Relaxed point defects in Ag2SeO4 (Fd-3m)

Each is one defect in a periodic cell, named by the atoms that it adds and removes. Nearby atoms may have rearranged, and its site needn't be the most stable one. Unless it was free, the lattice is the bulk crystal's, which may come from another functional.

One interstitial H atom (Ag24HO48Se12, charge +1), loosely relaxed in r2SCAN:
85
Lattice="-9.1268 -4.5634 4.5634 -4.5634 4.5634 9.1268 -4.5634 9.1268 -4.5634" pbc="T T T"
O -7.021 6.738 -2.394
Ag -4.572 6.705 -2.318
Se -5.724 3.463 -0.933
Ag -9.153 4.466 -0.153
O -9.305 6.935 -0.065
Ag -2.357 2.295 -0.003
O -4.755 2.488 0.015
O -6.634 4.481 0.024
O -11.767 4.602 0.02
Ag -6.759 6.917 -0.012
O -4.165 6.711 0.147
O -6.982 9.356 0.148
Se -12.803 5.481 0.951
Se -7.948 10.294 1.125
Se -7.974 1.068 1.228
O -13.756 4.537 1.92
O -4.205 4.763 2.07
O -11.798 6.365 2.075
O -8.868 9.318 2.109
O -8.938 0.128 2.22
Ag -2.486 0.055 2.183
O -7.005 2.039 2.183
O -9.251 4.431 2.221
Ag -11.411 0.074 2.264
O -11.238 2.54 2.308
Ag -9.009 6.884 2.302
Ag -4.487 2.287 2.377
Ag -6.731 4.516 2.408
O -6.535 6.991 2.382
Ag -11.244 8.949 2.447
O -4.815 -0.21 2.609
H -11.58 5.682 2.833
Se -10.268 3.551 3.208
Se -5.605 7.944 3.382
Se -5.731 -1.212 3.569
O -11.288 4.713 3.919
O -9.406 11.598 4.233
O -9.432 2.723 4.359
O -13.727 6.949 4.419
O -6.582 8.878 4.351
Ag -6.892 2.29 4.514
Ag -13.7 4.511 4.537
Ag -4.531 4.545 4.471
O -6.67 -0.288 4.599
Ag -9.018 9.264 4.603
O -9.059 -2.5 4.669
Ag -9.012 0.141 4.661
O -11.392 0.211 4.735
O -4.373 2.125 4.749
O -7.128 4.87 4.726
O -9.017 6.837 4.693
O -11.502 9.419 4.796
Ag -11.384 7.034 4.956
Se -12.368 1.172 5.694
Se -8.073 5.844 5.676
Se -12.523 10.34 5.74
O -9.098 4.928 6.618
O -7.111 6.794 6.649
O -13.475 9.322 6.649
O -11.421 2.137 6.683
O -16.118 6.708 6.651
Ag -9.093 2.327 6.842
Ag -11.418 4.586 6.803
O -6.757 2.404 6.864
O -4.863 4.378 6.862
Ag -13.727 6.834 6.927
O -11.054 -2.143 7.015
O -13.771 4.377 7.011
O -9.1 -0.232 7.082
O -9.341 8.907 7.15
O -11.321 7.048 7.327
Se -5.815 3.407 7.828
Se -10.105 -1.195 7.999
O -6.799 4.371 8.76
O -11.093 -0.234 8.933
O -13.773 2.408 8.903
Ag -9.193 4.593 9.142
Ag -15.974 6.745 9.055
Ag -11.356 2.219 9.204
O -8.924 2.169 9.343
O -11.589 4.652 9.396
O -13.508 6.579 9.394
Ag -11.453 0.025 11.293
Ag -13.734 2.262 11.335
O -11.264 2.402 11.732

One interstitial H atom (Ag24HO48Se12, charge -1), relaxed in r2SCAN:
85
Lattice="-9.1268 -4.5634 4.5634 -4.5634 4.5634 9.1268 -4.5634 9.1268 -4.5634" pbc="T T T"
Ag -4.641 6.742 -2.295
O -7.219 6.825 -2.161
O -4.74 2.438 -0.219
O -6.675 4.357 -0.236
O -9.441 7.141 -0.053
Ag -2.329 2.186 0.047
O -11.725 4.521 0.015
O -6.743 9.453 -0.043
O -4.451 6.703 0.143
Ag -9.205 4.658 0.181
Ag -6.96 6.906 0.153
Se -7.7 10.424 0.941
Se -12.688 5.475 1.001
Se -8.043 1.172 1.083
O -8.652 9.477 1.878
O -9.017 0.2 2.023
O -13.676 4.523 1.964
O -11.727 6.391 1.963
Ag -2.413 0.124 2.142
O -7.073 2.112 2.055
O -4.435 4.766 2.06
Ag -4.539 2.347 2.201
Ag -6.837 4.515 2.317
Ag -9.154 6.916 2.34
Ag -11.276 8.944 2.414
O -11.202 2.542 2.489
O -9.238 4.426 2.53
O -6.699 6.959 2.477
O -6.797 -1.941 2.591
O -4.879 -0.004 2.654
H -10.244 7.911 3.444
Se -5.744 7.967 3.413
Se -10.219 3.448 3.473
Se -5.836 -1.006 3.573
O -13.741 7.139 4.247
Ag -9.254 -0.068 4.435
O -9.266 2.482 4.429
O -6.71 8.911 4.391
O -9.305 11.33 4.392
O -6.823 -0.056 4.542
Ag -6.695 2.309 4.528
O -4.082 2.288 4.537
O -11.165 4.424 4.455
Ag -13.516 4.657 4.484
Ag -11.348 6.914 4.534
Ag -9.197 8.973 4.494
O -9.083 -2.672 4.604
Ag -4.414 4.628 4.555
O -11.665 0.201 4.676
O -6.837 4.62 4.897
O -8.768 6.512 4.92
O -11.815 9.471 5.042
Se -12.605 1.171 5.65
Se -7.818 5.567 5.867
Se -12.748 10.422 5.994
O -15.851 6.827 6.468
O -11.635 2.112 6.622
Ag -13.534 6.906 6.727
O -8.786 4.619 6.849
O -6.855 6.554 6.831
Ag -6.877 9.158 6.813
O -11.098 -1.941 6.893
O -9.147 -0.057 6.866
Ag -11.37 4.516 6.854
O -6.688 2.195 7.005
Ag -9.165 2.309 6.998
O -4.754 4.081 7.004
O -13.927 4.359 7.012
O -11.208 6.957 6.991
O -9.295 8.91 6.98
O -13.732 9.452 6.954
Se -10.115 -1.007 7.854
Se -10.273 7.966 7.946
Se -5.717 3.148 7.975
O -11.033 -0.005 8.813
O -13.909 2.44 8.946
O -6.686 4.086 8.936
Ag -15.989 6.74 9.047
Ag -11.489 2.346 9.154
O -13.549 6.703 9.235
Ag -9.136 4.624 9.272
O -11.632 4.767 9.255
O -9.153 2.285 9.613
Ag -11.548 0.123 11.28
Ag -13.641 2.187 11.358

One interstitial H atom (Ag24HO48Se12, atomic moments summing to 0.9 μB), loosely relaxed in r2SCAN:
85
Lattice="-9.1268 -4.5634 4.5634 -4.5634 4.5634 9.1268 -4.5634 9.1268 -4.5634" pbc="T T T"
Ag -4.618 6.779 -2.278
O -7.196 6.766 -2.197
O -4.737 2.42 -0.221
O -6.671 4.337 -0.242
O -9.465 7.137 -0.052
Ag -2.318 2.193 0.044
O -6.799 9.401 -0.014
O -11.682 4.592 0.068
Ag -9.149 4.652 0.145
O -4.453 6.708 0.147
Ag -6.956 6.866 0.138
Se -12.653 5.545 1.037
Se -7.748 10.372 0.972
Se -8.033 1.176 1.084
O -8.701 9.428 1.921
O -9.012 0.204 2.019
O -13.622 4.594 2.01
O -11.688 6.485 2.001
Ag -2.378 0.088 2.149
O -7.075 2.122 2.064
O -4.431 4.77 2.068
Ag -4.547 2.334 2.212
Ag -11.426 0.102 2.263
Ag -6.825 4.513 2.292
Ag -9.152 6.958 2.339
Ag -11.383 8.87 2.308
O -6.779 -1.971 2.546
O -11.193 2.599 2.494
O -9.243 4.504 2.523
O -6.726 6.962 2.495
O -4.854 -0.044 2.609
H -10.264 8.046 3.426
Se -5.747 7.956 3.426
Se -5.832 -1.021 3.529
Se -10.219 3.52 3.471
O -13.742 7.137 4.227
Ag -9.269 0.014 4.421
O -9.265 2.553 4.426
O -11.17 4.5 4.448
O -6.704 8.915 4.403
O -9.282 11.249 4.412
O -6.826 -0.051 4.474
Ag -6.719 2.335 4.544
Ag -13.55 4.652 4.54
Ag -11.35 6.951 4.534
Ag -9.144 8.915 4.55
O -9.048 -2.609 4.641
O -4.138 2.232 4.576
Ag -4.433 4.6 4.576
O -11.67 0.203 4.678
O -6.863 4.666 4.886
O -8.796 6.562 4.891
O -11.77 9.424 4.995
Se -12.606 1.174 5.656
Se -7.837 5.616 5.85
Se -12.717 10.372 5.945
O -15.889 6.766 6.492
O -11.628 2.119 6.617
Ag -13.551 6.869 6.734
O -8.801 4.667 6.824
O -6.877 6.6 6.811
O -11.143 -1.968 6.912
O -9.216 -0.05 6.866
Ag -11.397 4.51 6.865
O -13.703 9.402 6.897
O -6.663 2.1 7.03
Ag -9.148 2.337 6.972
O -4.741 4.023 7.029
O -13.93 4.341 7.017
O -11.19 6.959 6.961
O -9.283 8.912 6.987
Se -10.16 -1.02 7.861
Se -10.261 7.952 7.943
Se -5.698 3.078 7.993
O -11.08 -0.043 8.839
O -6.66 4.026 8.949
O -13.91 2.424 8.95
Ag -11.476 2.335 9.145
Ag -15.97 6.778 9.069
O -13.542 6.707 9.234
Ag -9.114 4.597 9.255
O -11.621 4.772 9.26
O -9.112 2.23 9.554
Ag -11.542 0.087 11.314
Ag -13.646 2.193 11.371
